Relaxed surfaces of ZrGa3 (Pm-3m)

Miller indices refer to the conventional cell with roughly a = 4.1 Å. A slab's termination, or an adsorbate's site, needn't be the most stable one. Unless it was free, the lattice is the bulk crystal's, which may come from another functional.

A (111) slab (21 Ga and 7 Zr atoms), relaxed in r2SCAN:
28
Lattice="5.7842 0 0 2.8921 5.0092 0 0 0 29.1682" pbc="T T F"
Ga 2.892 0.004 7.305
Ga 1.449 2.503 7.305
Ga 4.335 2.503 7.305
Zr 0 0 7.692
Ga 1.493 0.862 9.842
Ga 4.291 0.862 9.842
Ga 2.892 3.285 9.842
Zr 5.784 3.339 9.982
Ga 5.784 1.667 12.239
Ga 4.336 4.176 12.239
Ga 7.233 4.176 12.239
Zr 2.892 1.67 12.265
Zr 0 0 14.584
Ga 2.892 0 14.584
Ga 1.446 2.505 14.584
Ga 4.338 2.505 14.584
Ga 1.444 0.833 16.929
Ga 4.341 0.833 16.929
Ga 2.892 3.342 16.929
Zr 5.784 3.339 16.904
Zr 2.892 1.67 19.186
Ga 5.784 1.724 19.326
Ga 4.385 4.147 19.326
Ga 7.183 4.147 19.326
Zr 0 0 21.476
Ga 4.341 2.506 21.863
Ga 7.227 2.506 21.863
Ga 5.784 5.006 21.863
